Relaxed crystal structures

Ru2FeAl (Fm-3m), relaxed in r2SCAN:
{"group": "Fm-3m", "cell": {"a": 5.939}, "sites": [["Al", "4a", 0, 0, 0], ["Fe", "4b", 0.5, 0.5, 0.5], ["Ru", "8c", 0.25, 0.25, 0.25]]}

SrFeAlGe2 (P3m1), relaxed in r2SCAN:
{"group": "P3m1", "cell": {"a": 4.148, "c": 7.532}, "sites": [["Sr", "1a", 0, 0, 0], ["Ge", "1b", "1/3", "2/3", 0.2788], ["Al", "1b", "1/3", "2/3", 0.6115], ["Fe", "1c", "2/3", "1/3", 0.3881], ["Ge", "1c", "2/3", "1/3", 0.7202]]}

MgFeAlTe4 (P3m1), relaxed in r2SCAN:
{"group": "P3m1", "cell": {"a": 4.226, "c": 14.148}, "sites": [["Mg", "1a", 0, 0, 0.5], ["Te", "1b", "1/3", "2/3", 0.6082], ["Al", "1b", "1/3", "2/3", 0.7873], ["Te", "1c", "2/3", "1/3", 0.8701], ["Te", "1c", "2/3", "1/3", 0.3839], ["Fe", "1c", "2/3", "1/3", 0.2075], ["Te", "1b", "1/3", "2/3", 0.1389]]}

FeAlTiTe4 (P3m1), relaxed in r2SCAN:
{"group": "P3m1", "cell": {"a": 4.132, "c": 14.191}, "sites": [["Ti", "1a", 0, 0, 0.5], ["Te", "1b", "1/3", "2/3", 0.6117], ["Al", "1b", "1/3", "2/3", 0.7929], ["Te", "1c", "2/3", "1/3", 0.8772], ["Te", "1c", "2/3", "1/3", 0.3923], ["Fe", "1c", "2/3", "1/3", 0.2064], ["Te", "1b", "1/3", "2/3", 0.1357]]}

Ir2FeAl (P4/mmm), relaxed in r2SCAN:
{"group": "P4/mmm", "cell": {"a": 2.996, "c": 6.018}, "sites": [["Fe", "1a", 0, 0, 0], ["Al", "1b", 0, 0, 0.5], ["Ir", "2h", 0.5, 0.5, 0.2523]]}

Ru2FeAl (P4/mmm), relaxed in r2SCAN:
{"group": "P4/mmm", "cell": {"a": 2.977, "c": 5.927}, "sites": [["Fe", "1a", 0, 0, 0], ["Al", "1b", 0, 0, 0.5], ["Ru", "2h", 0.5, 0.5, 0.2476]]}

LiFeAlTe4 (Pc), relaxed in r2SCAN:
{"group": "Pc", "cell": {"a": 14.586, "b": 4.127, "c": 7.002, "beta": 90.31}, "sites": [["Li", "2a", 0, 0.2206, 0], ["Fe", "2a", 0.2936, 0.2613, 0.6631], ["Al", "2a", 0.7166, 0.2501, 0.3347], ["Te", "2a", 0.1235, 0.3021, 0.6598], ["Te", "2a", 0.3694, 0.2321, 0.3253], ["Te", "2a", 0.6311, 0.2496, 0.6691], ["Te", "2a", 0.8904, 0.2677, 0.3343]]}

MgFeAlSbTe3 (Pc), relaxed in r2SCAN:
{"group": "Pc", "cell": {"a": 14.734, "b": 4.136, "c": 7.059, "beta": 90.42}, "sites": [["Mg", "2a", 0, 0.197, 0], ["Fe", "2a", 0.2742, 0.2561, 0.6675], ["Al", "2a", 0.6889, 0.2722, 0.3354], ["Sb", "2a", 0.866, 0.3574, 0.3358], ["Te", "2a", 0.1007, 0.287, 0.6685], ["Te", "2a", 0.3463, 0.239, 0.3293], ["Te", "2a", 0.6045, 0.2294, 0.6677]]}
